Relaxed point defects in Ag3SbS4 (Pmn21)

Each is one defect in a periodic cell, named by the atoms that it adds and removes. Nearby atoms may have rearranged, and its site needn't be the most stable one. Unless it was free, the lattice is the bulk crystal's, which may come from another functional.

One S vacancy (Ag18S23Sb6), relaxed in r2SCAN:
47
Lattice="0 7.1057 -6.762 8.0629 0 -6.762 -8.0629 -7.1057 -6.762" pbc="T T T"
Sb 0.023 -0.966 -16.973
S -1.839 -2.428 -16.366
Ag -2.129 -2.334 -13.918
Ag 1.985 -2.244 -13.889
Sb -4.021 1.213 -13.679
Sb 4.01 1.237 -13.668
Ag 6.034 4.763 -13.708
Ag 0.035 -6.196 -13.532
S -2.065 -4.748 -12.926
Ag 0.055 1.106 -12.908
S -2.095 2.398 -12.91
S 2.096 2.479 -12.937
S -3.951 -0.969 -12.786
S 3.889 -0.948 -12.763
S -0.077 -1.38 -12.635
Ag 2.576 -4.412 -10.564
Ag -2.659 -4.319 -10.573
Ag -6.032 -4.914 -10.424
Ag -1.935 2.246 -10.358
Ag 1.977 2.206 -10.406
Ag 6.269 2.273 -10.37
Sb -0.031 -1.273 -10.247
Ag -4.197 -1.228 -10.239
Ag 4.005 -1.107 -10.183
Ag 4.086 5.821 -10.236
S -6.236 -2.487 -9.576
S 1.949 4.635 -9.499
S -1.958 4.679 -9.496
S 1.905 -2.366 -9.371
S 0.014 0.943 -9.387
S -3.976 -5.987 -9.289
S -1.986 -2.28 -9.348
S -4.036 1.173 -9.295
S 4.108 1.3 -9.316
Ag 2.105 4.886 -6.985
Ag 2.053 -2.134 -6.865
Sb 4.038 1.229 -6.944
Ag -2.195 -2.26 -6.818
Ag 0.041 1.092 -6.784
S -5.975 -4.712 -6.187
S 2.126 2.42 -6.158
S -2.106 2.346 -6.13
S 4.108 -0.954 -6.033
S -0.069 -1.281 -5.834
S 0.026 5.698 -5.846
Sb 0.01 -1.291 -3.457
S 0.06 0.917 -2.608

Au in place of one Ag atom (Ag17AuS24Sb6), relaxed in r2SCAN:
48
Lattice="0 7.1057 -6.762 8.0629 0 -6.762 -8.0629 -7.1057 -6.762" pbc="T T T"
Au 2.555 2.601 -17.3
Sb -0.012 -1.235 -17.012
S -1.972 -2.384 -16.269
S 0.148 0.973 -16.22
Ag -2.106 -2.321 -13.751
Ag 2.059 -2.191 -13.754
Ag 0.03 1.045 -13.672
Sb -4.015 1.262 -13.652
Ag 5.971 4.796 -13.73
Sb 4.015 1.281 -13.646
Ag 0.01 -6.031 -13.532
S -2.055 2.373 -12.886
S 2.066 2.424 -12.889
S -2.095 -4.712 -12.841
S -4.015 -0.939 -12.782
S -0.039 -1.298 -12.637
Ag -6.094 -4.899 -10.39
Ag 1.976 2.239 -10.377
Ag -1.935 2.301 -10.357
Ag -1.824 -4.842 -10.305
Sb -0.016 -1.248 -10.262
Ag 6.168 2.293 -10.332
Ag -4.118 -1.182 -10.214
Ag 3.994 -1.069 -10.208
Ag 3.991 6.052 -10.188
S -6.174 -2.466 -9.489
S -1.963 -2.387 -9.506
S -1.965 4.722 -9.493
S 1.932 4.687 -9.498
S 1.923 -2.397 -9.423
S -0.007 0.964 -9.398
S -3.99 -5.777 -9.261
S -4.009 1.23 -9.293
S 4.056 1.308 -9.252
Ag -2.11 -2.321 -6.984
Ag 2.07 4.873 -6.986
Ag 2.066 -2.216 -6.897
Sb 4.031 1.268 -6.877
Ag 0.017 1.093 -6.815
S -5.969 -4.644 -6.112
S -2.093 2.394 -6.097
S 2.091 2.431 -6.125
S -4.017 -0.927 -6.023
S 4.059 -0.934 -6.005
S -0.053 -1.276 -5.858
S -0.017 5.802 -5.865
Sb -0.009 -1.254 -3.485
S 0.008 0.947 -2.597

W in place of one Ag atom (Ag17S24Sb6W, charge -1), relaxed in r2SCAN:
48
Lattice="0 7.1057 -6.762 8.0629 0 -6.762 -8.0629 -7.1057 -6.762" pbc="T T T"
Sb -0.056 -1.292 -16.928
S 0.293 1.567 -16.083
Ag -2.026 -2.552 -13.906
Sb 4.091 1.178 -13.795
Ag 1.85 -1.847 -13.723
Sb -4.074 1.327 -13.728
Ag 6.14 4.627 -13.595
Ag -0.12 -6.259 -13.536
Ag 0.27 1.18 -13.502
S -1.952 2.427 -13.224
S -3.783 -1.013 -13.043
S -2.111 -4.83 -12.72
S -0.321 -1.074 -12.676
S 3.965 -0.979 -12.657
S 2.277 2.344 -12.614
S 1.346 -4.216 -12.5
Ag -1.997 2.631 -10.756
Ag -4.284 -1.257 -10.58
S -4.302 1.341 -10.49
W 1.93 -4.559 -10.412
Ag -5.845 -4.928 -10.283
Sb -0.029 -0.983 -10.237
Ag 4.194 -0.989 -10.183
Ag 6.175 1.953 -10.247
Ag 4.117 5.873 -10.226
Ag -1.891 -4.449 -10.13
Ag 1.843 2.145 -10.142
S 6.116 4.389 -9.619
S -2.091 -2.025 -9.499
S -3.743 -5.975 -9.376
S 2.394 -2.657 -9.367
S -6.107 -2.483 -9.397
S -0.384 1.266 -9.41
S 2.027 4.642 -9.441
S -1.844 4.745 -9.384
S 3.994 1.269 -9.132
Ag -2.178 -2.166 -6.975
Ag -0.086 1.077 -6.88
Ag 2.281 4.759 -6.892
Ag 2.101 -2.442 -6.81
Sb 4.011 1.164 -6.754
S 4.123 -1.083 -6.036
S 2.059 2.327 -6.046
S -2.105 2.284 -5.926
S 0.018 -1.29 -5.847
S 0.174 5.647 -5.819
Sb 0.119 -1.301 -3.466
S 0.174 0.901 -2.55

W in place of one Ag atom (Ag17S24Sb6W, charge -3), loosely relaxed in r2SCAN:
48
Lattice="0 7.1057 -6.762 8.0629 0 -6.762 -8.0629 -7.1057 -6.762" pbc="T T T"
Sb -0.1 -1.269 -17.352
Ag 1.895 2.236 -17.323
S 0.178 0.836 -16.148
S -1.945 -2.151 -16.03
Ag 5.332 5.155 -14.235
Ag 1.939 -1.713 -13.915
W 0.242 -5.395 -13.741
Sb 4.056 1.253 -13.735
Ag -1.648 -2.965 -13.642
S -7.168 -0.371 -13.631
Ag 0.168 1.015 -13.643
Sb -4.148 0.796 -13.367
S 2.139 2.427 -12.96
S -3.681 -1.622 -12.933
S -2.053 2.051 -12.945
S -0.09 -1.2 -12.462
S -1.445 -5.1 -12.357
Ag -4.009 -1.14 -10.482
Ag -1.817 2.036 -10.473
Ag 1.962 2.009 -10.486
Ag 5.481 2.767 -10.409
Ag -5.972 -4.738 -10.244
Ag 4.168 -1.229 -10.155
Sb 0.024 -1.349 -10.124
Ag 3.927 5.945 -10.127
Ag -1.901 -4.931 -9.689
S 1.933 4.435 -9.682
S -6.145 -2.214 -9.56
S -1.81 4.469 -9.591
S 1.989 -2.506 -9.439
S -1.964 -2.425 -9.366
S -4.002 1.23 -9.368
S 0.038 0.838 -9.24
S 3.971 1.128 -9.215
S -4.102 -5.943 -9.071
S 7.821 2.018 -9.086
Ag 2.306 4.451 -7.188
Ag 2.195 -2.14 -6.899
Ag -2.214 -2.611 -6.781
Sb 3.875 1.635 -6.794
Ag -0.257 0.689 -6.638
S -6.097 -4.177 -6.271
S -2.154 2.452 -6.131
S -3.977 -0.927 -6.011
S 1.62 2.273 -5.977
S 4.004 -0.693 -5.924
S -0.052 -1.652 -5.824
Sb 0.09 -1.172 -3.42

W in place of one Ag atom (Ag17S24Sb6W, charge -2, atomic moments summing to 0.7 μB), loosely relaxed in r2SCAN:
48
Lattice="0 7.1057 -6.762 8.0629 0 -6.762 -8.0629 -7.1057 -6.762" pbc="T T T"
Sb 0.047 -1.399 -17.178
Ag 2.011 2.055 -17.067
S -2 -2.156 -16.058
S 0.114 0.774 -16.098
Ag 5.582 4.973 -14.101
Sb -3.981 0.87 -13.822
W 0.187 -5.534 -13.746
Ag -1.929 -2.336 -13.611
Ag 2.215 -2.146 -13.572
Ag 0.097 1.024 -13.583
Sb 4.042 1.275 -13.606
S -2.122 2.199 -13.005
S 2.087 2.446 -12.923
S -4.092 -1.402 -12.72
S -1.415 -4.632 -12.556
S 0.09 -1.251 -12.502
Ag -1.652 2.029 -10.578
Ag -5.859 -4.46 -10.478
Ag 1.897 2.15 -10.424
Ag 3.888 5.924 -10.294
Ag -4.059 -0.939 -10.239
Ag 5.53 2.663 -10.235
Sb 0.053 -1.363 -10.142
Ag -1.757 -4.856 -9.987
Ag 4.198 -1.325 -9.928
S -1.802 4.406 -9.655
S 1.894 4.569 -9.646
S -4.022 -5.843 -9.482
S 1.979 -2.59 -9.478
S -1.987 -2.406 -9.486
S -6.012 -2.231 -9.271
S 0.044 0.81 -9.233
S 3.896 1.097 -9.228
S -3.832 1.37 -9.231
Ag 2.003 4.626 -7.116
S 0.056 6.491 -6.988
Ag -2.21 -2.438 -6.942
Ag 2.248 -2.165 -6.944
Sb 3.888 1.613 -6.827
Ag -0.34 0.697 -6.595
S -5.932 -4.698 -6.094
S 1.604 2.29 -6.107
S 4.065 -0.716 -6.03
S -2.161 2.497 -6.017
S -0.021 -1.683 -5.901
S -3.888 -0.882 -5.835
Sb -0.009 -1.145 -3.507
S -0.027 2.121 -2.297

Ru in place of one Ag atom (Ag17RuS24Sb6, charge +1), loosely relaxed in r2SCAN:
48
Lattice="0 7.1057 -6.762 8.0629 0 -6.762 -8.0629 -7.1057 -6.762" pbc="T T T"
Sb 0.045 -1.269 -17.024
S 0.278 1.304 -16.176
Ag -2.093 -2.509 -13.863
Ag 1.961 -2.108 -13.706
Sb 4.122 1.048 -13.727
Ag 6.072 4.623 -13.654
Ag -0.024 -6.133 -13.577
Ag 0.19 1.107 -13.576
Sb -4.048 1.297 -13.634
S -1.972 2.382 -13.069
S -3.847 -0.98 -12.882
S -2.11 -4.809 -12.773
S 2.252 2.294 -12.758
S -0.198 -1.217 -12.703
S 1.678 -4.467 -12.575
Ag -2.069 2.489 -10.562
Ag -5.899 -4.934 -10.353
Ru 1.867 -4.619 -10.397
Sb -0.071 -1.102 -10.303
Ag -4.234 -0.982 -10.344
Ag 3.982 6.012 -10.281
Ag -1.817 -4.622 -10.175
Ag 1.872 2.215 -10.241
Ag 6.113 2.188 -10.217
Ag 3.984 -1.164 -10.092
S -4.329 1.523 -9.843
S 6.131 4.652 -9.59
S 1.934 -2.618 -9.469
S -2.046 -2.178 -9.52
S 1.984 4.673 -9.466
S -6.081 -2.451 -9.437
S -0.245 1.109 -9.41
S -1.887 4.744 -9.415
S -3.817 -5.889 -9.285
S 3.995 1.206 -9.213
Ag -2.115 -2.229 -6.986
Ag 2.116 -2.46 -6.915
Ag 2.213 4.867 -6.95
Ag -0.036 1.102 -6.837
Sb 4.004 1.195 -6.822
S 4.068 -1.056 -6.067
S 2.083 2.397 -6.095
S 0.037 -1.299 -5.873
S -2.099 2.285 -5.95
S 0.081 5.711 -5.878
S -4.063 -1.106 -5.842
Sb 0.06 -1.258 -3.495
S 0.106 0.959 -2.608

Ru in place of one Ag atom (Ag17RuS24Sb6, charge +3), loosely relaxed in r2SCAN:
48
Lattice="0 7.1057 -6.762 8.0629 0 -6.762 -8.0629 -7.1057 -6.762" pbc="T T T"
Sb 0.068 -1.321 -16.99
Ru 1.998 2.408 -16.989
S -1.946 -2.413 -16.298
S 0.237 1.322 -16.266
Ag -2.047 -2.469 -13.806
Ag 0.148 1.124 -13.659
Ag 6.112 4.813 -13.711
Ag 1.999 -2.135 -13.648
Sb -3.99 1.245 -13.618
Sb 4.007 1.261 -13.595
S -1.989 2.351 -12.972
S -2.121 -4.801 -12.808
S -3.9 -0.986 -12.826
S -0.13 -1.217 -12.708
S 2.112 2.4 -12.72
Ag -2.078 2.364 -10.437
Ag -5.958 -4.94 -10.31
Sb -0.047 -1.165 -10.309
Ag -4.21 -1.108 -10.326
Ag 6.058 2.257 -10.295
Ag 3.992 6.007 -10.289
Ag -1.962 -4.643 -10.249
Ag 3.992 -1.138 -10.218
Ag 1.867 2.275 -10.179
S -2.017 -2.23 -9.517
S -4.249 1.346 -9.537
S -1.927 4.718 -9.478
S 1.961 4.707 -9.49
S 2.012 -2.619 -9.435
S -6.08 -2.497 -9.379
S -0.171 1.037 -9.409
S -3.885 -5.897 -9.256
S 3.982 1.204 -9.241
Ag -2.071 -2.334 -6.987
Ag 7.531 0.616 -7.019
Ag 2.254 4.773 -7.001
Ag 2.099 -2.353 -6.919
Ag -0.044 1.109 -6.847
Sb 3.964 1.219 -6.848
S 4.075 -1.024 -6.062
S -2.108 2.391 -6.075
S 2.049 2.387 -6.064
S -3.984 -0.973 -6.008
S 0.007 -1.287 -5.919
S 0.177 5.681 -5.832
S -5.846 -4.442 -5.64
Sb 0.019 -1.269 -3.544
S 0.015 0.957 -2.669

Ru in place of one Ag atom (Ag17RuS24Sb6, charge -1), loosely relaxed in r2SCAN:
48
Lattice="0 7.1057 -6.762 8.0629 0 -6.762 -8.0629 -7.1057 -6.762" pbc="T T T"
Sb 0.019 -1.246 -16.931
S 0.228 1.548 -16.17
Ag -2.118 -2.464 -13.872
Sb 4.17 1.047 -13.826
Ag 1.91 -2.061 -13.674
Sb -4.132 1.329 -13.721
Ag 0.191 1.212 -13.626
Ag 6.077 4.569 -13.602
Ag 0.031 -6.206 -13.467
S -2.009 2.378 -13.09
S -3.89 -0.976 -12.947
S -2.093 -4.813 -12.815
S 2.305 2.283 -12.781
S -0.248 -1.111 -12.717
S 1.511 -4.358 -12.505
Ag -2.225 2.488 -10.6
Ag -4.282 -1.181 -10.463
Ru 1.835 -4.493 -10.365
Ag -5.893 -4.961 -10.311
Sb -0.057 -1.04 -10.315
Ag 1.859 2.118 -10.301
Ag -1.906 -4.553 -10.238
Ag 6.184 2.023 -10.22
Ag 4.114 5.834 -10.21
Ag 4.105 -1.092 -10.14
S -4.434 1.415 -10.032
S 6.177 4.469 -9.578
S -2.042 -2.122 -9.527
S 2.009 4.598 -9.495
S -3.766 -5.991 -9.37
S -6.094 -2.525 -9.385
S 2.025 -2.503 -9.435
S -0.312 1.172 -9.436
S -1.855 4.703 -9.396
S 3.988 1.223 -9.185
Ag -2.114 -2.245 -7.001
Ag 2.195 4.77 -6.959
Ag 2.139 -2.444 -6.877
Ag -0.024 1.048 -6.877
Sb 4.023 1.166 -6.807
S 2.082 2.33 -6.075
S 4.112 -1.071 -6.043
S 0.039 -1.334 -5.856
S -4.058 -1.092 -5.875
S -2.068 2.222 -5.933
S 0.093 5.635 -5.824
Sb 0.095 -1.315 -3.475
S 0.154 0.87 -2.539

Ru in place of one Ag atom (Ag17RuS24Sb6, charge -3), loosely relaxed in r2SCAN:
48
Lattice="0 7.1057 -6.762 8.0629 0 -6.762 -8.0629 -7.1057 -6.762" pbc="T T T"
Sb -0.184 -1.156 -16.918
S 0.305 1.975 -16.148
Ag -1.67 -2.617 -13.859
Sb 4.067 1.201 -13.906
Ag 1.835 -1.904 -13.735
Ag 0.248 1.278 -13.725
Ag 6.036 4.579 -13.658
Sb -4.116 1.203 -13.468
Ag 0.155 -6.105 -13.273
S -3.77 -1.186 -13.212
S -2.016 2.39 -13.155
S -2.089 -4.823 -12.645
S 1.73 -4.242 -12.584
S -0.23 -0.961 -12.602
S 2.286 2.28 -12.622
Ag -4.446 -1.45 -10.781
S -4.395 1.172 -10.714
Ag -2.136 2.399 -10.618
Ru 2.102 -4.459 -10.411
Ag 4.283 -0.846 -10.313
Ag 6.184 1.936 -10.282
Ag -6.036 -4.915 -10.234
Sb -0.06 -1.181 -10.155
Ag 1.815 2.133 -10.158
Ag -2.053 -4.451 -10.062
Ag 4.146 5.942 -10.009
S 6.114 4.386 -9.589
S -2.279 -1.95 -9.533
S -1.866 4.683 -9.461
S -6.296 -2.455 -9.427
S -0.338 1.131 -9.421
S 2.028 4.618 -9.389
S 2.863 -2.727 -9.309
S -3.956 -5.874 -9.186
S 3.973 1.307 -9.09
Ag -2.142 -2.224 -7.027
Ag -0.11 0.937 -6.893
Ag 2.283 -2.493 -6.805
Ag 2.116 4.713 -6.753
Sb 4.034 1.179 -6.71
S -4.065 -0.943 -5.987
S -2.117 2.224 -5.988
S 2.015 2.253 -6.007
S 0.078 -1.409 -5.868
S 4.16 -1.039 -5.888
S 0.01 5.69 -5.835
Sb 0.121 -1.364 -3.457
S 0.083 0.805 -2.46

Ru in place of one Ag atom (Ag17RuS24Sb6, charge -2, atomic moments summing to 0.8 μB), loosely relaxed in r2SCAN:
48
Lattice="0 7.1057 -6.762 8.0629 0 -6.762 -8.0629 -7.1057 -6.762" pbc="T T T"
Sb -0.115 -1.199 -16.884
S 0.286 1.878 -16.173
Ag -1.691 -2.629 -13.858
Sb 4.065 1.191 -13.88
Ag 1.883 -1.901 -13.72
Ag 0.179 1.328 -13.684
Ag 6.092 4.589 -13.646
Sb -4.115 1.192 -13.448
Ag 0.111 -6.12 -13.344
S -3.746 -1.185 -13.181
S -2.055 2.438 -13.143
S -2.093 -4.836 -12.655
S 1.738 -4.269 -12.609
S -0.206 -0.965 -12.644
S 2.258 2.281 -12.639
Ag -4.348 -1.492 -10.772
S -4.406 1.184 -10.711
Ag -2.166 2.457 -10.621
Ru 2.034 -4.487 -10.427
Ag 4.25 -0.882 -10.279
Ag 6.133 1.93 -10.281
Ag -6.007 -4.913 -10.22
Sb 0.005 -1.054 -10.196
Ag 1.791 2.158 -10.158
Ag -2.095 -4.504 -10.077
Ag 4.152 5.904 -10.046
S -2.136 -2.019 -9.559
S 6.143 4.381 -9.583
S 2.665 -2.69 -9.377
S -6.195 -2.463 -9.404
S -0.392 1.203 -9.398
S 2.013 4.635 -9.376
S -1.877 4.713 -9.433
S -3.956 -5.92 -9.163
S 3.944 1.296 -9.089
Ag -2.112 -2.167 -7.056
Ag -0.111 0.95 -6.864
Ag 2.268 -2.505 -6.828
Ag 2.137 4.707 -6.754
Sb 4.024 1.159 -6.709
S -4.038 -0.955 -5.968
S -2.128 2.238 -5.98
S 2.029 2.252 -5.992
S 0.087 -1.399 -5.854
S 4.158 -1.064 -5.913
S 0.05 5.699 -5.801
Sb 0.113 -1.343 -3.45
S 0.08 0.84 -2.482

Ru in place of one Ag atom (Ag17RuS24Sb6, atomic moments summing to 0.8 μB), loosely relaxed in r2SCAN:
48
Lattice="0 7.1057 -6.762 8.0629 0 -6.762 -8.0629 -7.1057 -6.762" pbc="T T T"
Sb 0.024 -1.269 -16.978
S 0.251 1.404 -16.181
Ag -2.067 -2.515 -13.864
Sb 4.155 1.058 -13.797
Ag 1.954 -2.07 -13.695
Ag 0.204 1.15 -13.596
Sb -4.075 1.294 -13.644
Ag 6.067 4.594 -13.631
Ag 0.004 -6.176 -13.519
S -1.97 2.377 -13.097
S -3.851 -1.016 -12.938
S -2.104 -4.827 -12.774
S 2.284 2.288 -12.765
S -0.208 -1.174 -12.697
S 1.606 -4.412 -12.574
Ag -2.098 2.49 -10.595
Ru 1.829 -4.577 -10.413
Ag -4.282 -1.096 -10.44
Ag -5.91 -4.965 -10.325
Sb -0.071 -1.081 -10.293
Ag 1.878 2.163 -10.269
Ag -1.88 -4.598 -10.191
Ag 6.149 2.109 -10.212
Ag 4.032 5.93 -10.25
Ag 4.043 -1.125 -10.112
S -4.377 1.454 -10.099
S 6.135 4.568 -9.582
S 1.959 -2.57 -9.479
S -2.058 -2.155 -9.522
S 1.987 4.632 -9.47
S -6.091 -2.494 -9.411
S -0.266 1.133 -9.411
S -1.881 4.716 -9.403
S -3.812 -5.936 -9.299
S 3.996 1.215 -9.187
Ag -2.126 -2.237 -6.99
Ag 2.13 -2.465 -6.924
Ag 2.199 4.803 -6.948
Ag -0.046 1.055 -6.839
Sb 4.007 1.173 -6.804
S 2.074 2.353 -6.076
S 4.08 -1.071 -6.05
S 0.04 -1.334 -5.862
S -4.055 -1.081 -5.856
S -2.083 2.259 -5.929
S 0.083 5.669 -5.848
Sb 0.071 -1.297 -3.485
S 0.118 0.904 -2.568

Ru in place of one Ag atom (Ag17RuS24Sb6, charge +2, atomic moments summing to 0.8 μB), loosely relaxed in r2SCAN:
48
Lattice="0 7.1057 -6.762 8.0629 0 -6.762 -8.0629 -7.1057 -6.762" pbc="T T T"
Sb 0.086 -1.29 -16.964
Ru 2.032 2.393 -16.947
S -1.933 -2.402 -16.319
S 0.215 1.349 -16.304
Ag -2.057 -2.476 -13.82
Ag 0.127 1.12 -13.704
Ag 6.129 4.827 -13.686
Ag 1.972 -2.184 -13.639
Sb -4.016 1.249 -13.606
Sb 3.999 1.235 -13.606
S -2.003 2.368 -12.987
S -2.126 -4.813 -12.823
S -3.872 -0.985 -12.809
S -0.136 -1.213 -12.698
S 2.106 2.382 -12.741
S 2.152 -4.513 -12.376
Ag -2.065 2.408 -10.472
Ag -5.944 -4.936 -10.329
Ag -1.955 -4.635 -10.254
Ag -4.208 -1.117 -10.303
Sb -0.044 -1.131 -10.298
Ag 6.061 2.263 -10.314
Ag 3.994 6.011 -10.269
Ag 3.973 -1.154 -10.206
Ag 1.86 2.259 -10.191
S 1.955 -2.607 -9.476
S -2.009 -2.227 -9.52
S -4.161 1.334 -9.454
S -1.922 4.749 -9.463
S 1.957 4.699 -9.499
S -6.079 -2.515 -9.365
S -0.201 1.075 -9.403
S -3.891 -5.884 -9.257
S 3.988 1.212 -9.248
Ag -2.077 -2.313 -6.995
Ag 7.569 0.609 -6.99
Ag 2.288 4.8 -7.008
Ag 2.075 -2.374 -6.935
Sb 3.973 1.196 -6.863
Ag -0.028 1.111 -6.839
S 4.057 -1.034 -6.063
S -2.119 2.381 -6.104
S 2.068 2.389 -6.084
S -4.006 -0.989 -6.009
S 0.005 -1.284 -5.912
S 0.205 5.66 -5.812
Sb 0.023 -1.258 -3.536
S 0.024 0.968 -2.665

Pt in place of one Ag atom (Ag17PtS24Sb6, charge +3), relaxed in r2SCAN:
48
Lattice="0 7.1057 -6.762 8.0629 0 -6.762 -8.0629 -7.1057 -6.762" pbc="T T T"
Sb 0.08 -1.28 -17.057
Pt 2.032 2.418 -17.141
S -1.944 -2.294 -16.287
S 0.287 1.137 -16.305
Ag -2.074 -2.424 -13.782
Ag 1.972 -2.264 -13.722
Ag 0.101 1.129 -13.712
Ag 6.05 4.729 -13.7
Ag -0.008 -6.04 -13.65
Sb -4.053 1.246 -13.577
Sb 4.022 1.2 -13.572
S -2.052 2.339 -12.878
S -2.111 -4.759 -12.809
S -3.958 -0.983 -12.79
S 2.095 2.402 -12.809
S -0.102 -1.212 -12.713
S 1.88 -4.604 -12.65
Ag -6.003 -4.905 -10.377
Sb -0.032 -1.202 -10.327
Ag -2.072 2.316 -10.328
Ag 1.932 2.298 -10.275
Ag 6.085 2.36 -10.265
Ag 3.925 6.088 -10.277
Ag -1.881 -4.799 -10.242
Ag 3.98 -1.122 -10.229
Ag -4.111 -1.029 -10.229
S 1.986 -2.555 -9.509
S -6.073 -2.463 -9.458
S -1.954 -2.332 -9.51
S -1.934 4.722 -9.469
S 1.966 4.707 -9.472
S -0.072 0.996 -9.425
S 4.027 1.22 -9.268
S -4.211 1.356 -9.272
S -3.949 -5.834 -9.22
Ag -2.073 -2.357 -6.974
Ag 2.105 -2.329 -6.968
Ag 2.128 4.837 -6.954
Sb 4.007 1.234 -6.873
Ag 0.007 1.066 -6.849
S 4.055 -1.007 -6.062
S -2.084 2.329 -6.055
S 2.069 2.402 -6.117
S -4.043 -1.052 -6.012
S -0.005 -1.305 -5.9
S 0.036 5.822 -5.903
Sb 0.018 -1.259 -3.514
S 0.021 0.977 -2.661

Pt in place of one Ag atom (Ag17PtS24Sb6, charge +1), loosely relaxed in r2SCAN:
48
Lattice="0 7.1057 -6.762 8.0629 0 -6.762 -8.0629 -7.1057 -6.762" pbc="T T T"
Sb 0.079 -1.114 -17.12
Ag 1.952 2.206 -17.031
S -1.868 -2.283 -16.333
S -0.038 0.997 -16.073
Ag -2.064 -2.365 -13.796
Ag 2.093 -2.266 -13.705
Sb 4.059 1.262 -13.652
Ag 6.018 4.919 -13.732
Sb -3.952 1.15 -13.642
Ag 0.061 1.059 -13.483
S -2.054 -4.741 -12.937
S 2.126 2.434 -12.901
S -4.019 -1.066 -12.828
S -2.078 2.355 -12.837
S -0.011 -1.328 -12.63
Ag -1.875 -4.817 -10.46
Ag 1.954 2.191 -10.413
Ag -1.894 2.249 -10.309
Ag 5.896 2.446 -10.347
Sb 0.021 -1.276 -10.25
Ag -4.056 -1.158 -10.245
Ag 4.021 -1.041 -10.179
Ag 4.002 6.028 -10.154
Ag -6.285 -5.017 -9.969
S -6.138 -2.41 -9.494
S -1.931 -2.41 -9.505
S 1.977 -2.434 -9.526
S 1.985 4.624 -9.459
S -1.94 4.685 -9.506
S 0.03 0.92 -9.351
S -3.962 -5.76 -9.261
S -3.985 1.245 -9.26
S 3.981 1.315 -9.173
Pt -7.344 -6.106 -7.425
Ag -2.1 -2.358 -6.998
Ag 2.13 -2.231 -7.024
Ag 1.871 4.75 -6.875
Ag 0.04 1.092 -6.764
Sb 3.997 1.317 -6.784
S 0.026 6.338 -6.198
S -2.065 2.447 -6.106
S -5.985 -4.859 -6.049
S -3.979 -0.947 -6.001
S 4.046 -0.918 -5.978
S 0.005 -1.351 -5.931
S 2.042 2.404 -5.862
Sb 0.045 -1.414 -3.572
S -0.297 0.853 -2.664

Pt in place of one Ag atom (Ag17PtS24Sb6, charge -1), loosely relaxed in r2SCAN:
48
Lattice="0 7.1057 -6.762 8.0629 0 -6.762 -8.0629 -7.1057 -6.762" pbc="T T T"
Pt 1.478 1.737 -17.747
Sb 0.026 -1.338 -17.007
S -1.953 -2.387 -16.205
S 0.098 0.911 -16.123
Sb 4.233 1.277 -13.86
Ag 2.117 -2.021 -13.762
Ag 5.941 4.655 -13.763
Ag -2.013 -2.341 -13.672
Sb -3.905 1.272 -13.693
Ag 0.24 1.211 -13.501
Ag 0.164 -6.085 -13.414
S -1.962 2.398 -12.918
S -2.032 -4.743 -12.84
S -3.971 -0.943 -12.842
S 2.318 2.413 -12.814
S 0 -1.204 -12.598
Ag -2.413 2.095 -10.365
Ag -6.048 -4.936 -10.323
Ag -1.704 -4.692 -10.303
Ag 1.937 2.182 -10.344
Sb -0.013 -1.132 -10.207
Ag 3.966 -1.049 -10.175
Ag -4.051 -0.788 -10.219
Ag 6.232 2.241 -10.152
Ag 3.98 6.022 -10.196
S -4.744 1.561 -9.598
S -6.069 -2.441 -9.484
S -2.014 -2.252 -9.51
S -1.996 4.658 -9.517
S 1.923 4.668 -9.47
S 1.873 -2.281 -9.409
S -0.204 1.126 -9.439
S -3.858 -5.791 -9.308
S 4.042 1.332 -9.182
Ag -2.099 -2.222 -6.956
Ag 2.069 4.868 -6.958
Ag 2.071 -2.299 -6.918
Ag -0.046 1.148 -6.852
Sb 4.05 1.255 -6.819
S -5.864 -4.567 -6.181
S 2.109 2.414 -6.065
S 4.089 -0.964 -5.997
S -3.981 -0.876 -5.95
S -2.009 2.41 -5.868
S -0.065 5.718 -5.862
S 0.009 -1.24 -5.824
Sb -0.036 -1.292 -3.454
S 0.072 0.887 -2.485

Pt in place of one Ag atom (Ag17PtS24Sb6, atomic moments summing to 0.8 μB), loosely relaxed in r2SCAN:
48
Lattice="0 7.1057 -6.762 8.0629 0 -6.762 -8.0629 -7.1057 -6.762" pbc="T T T"
Sb 0.017 -1.226 -17.193
Ag 1.93 2.191 -17.025
S -1.925 -2.318 -16.221
S -0.011 0.893 -16.11
Ag -2.059 -2.372 -13.711
Ag 2.101 -2.265 -13.712
Sb -3.964 1.16 -13.653
Ag 6.13 5.001 -13.728
Sb 4.071 1.273 -13.648
Ag 0.067 1.031 -13.545
S -2.058 -4.769 -12.914
S -2.054 2.332 -12.858
S 2.118 2.417 -12.901
S -4.023 -1.046 -12.807
S 0.01 -1.329 -12.61
Ag -1.83 -4.863 -10.438
Ag 1.954 2.193 -10.405
Ag 5.899 2.463 -10.359
Ag -1.894 2.209 -10.338
Sb 0.019 -1.293 -10.236
Ag -4.081 -1.166 -10.229
Ag 4.044 -1.069 -10.175
Ag 4.02 6.03 -10.168
Ag -6.239 -4.943 -10.045
S -6.15 -2.42 -9.471
S -1.937 -2.431 -9.51
S 1.978 -2.448 -9.515
S -1.941 4.637 -9.515
S 1.973 4.632 -9.493
S -3.944 -5.771 -9.267
S 0.028 0.905 -9.343
S -3.987 1.237 -9.254
S 3.984 1.288 -9.182
Pt -7.289 -5.972 -7.507
Ag -2.105 -2.374 -6.997
Ag 2.118 -2.238 -7.01
Ag 1.865 4.793 -6.917
Ag 0.024 1.106 -6.752
Sb 3.996 1.312 -6.794
S 0.097 6.449 -6.231
S -2.071 2.488 -6.122
S -5.939 -4.791 -6.042
S -3.967 -0.932 -5.996
S 4.051 -0.931 -5.997
S -0.011 -1.341 -5.925
S 2.046 2.432 -5.928
Sb 0.019 -1.394 -3.557
S -0.272 0.881 -2.725
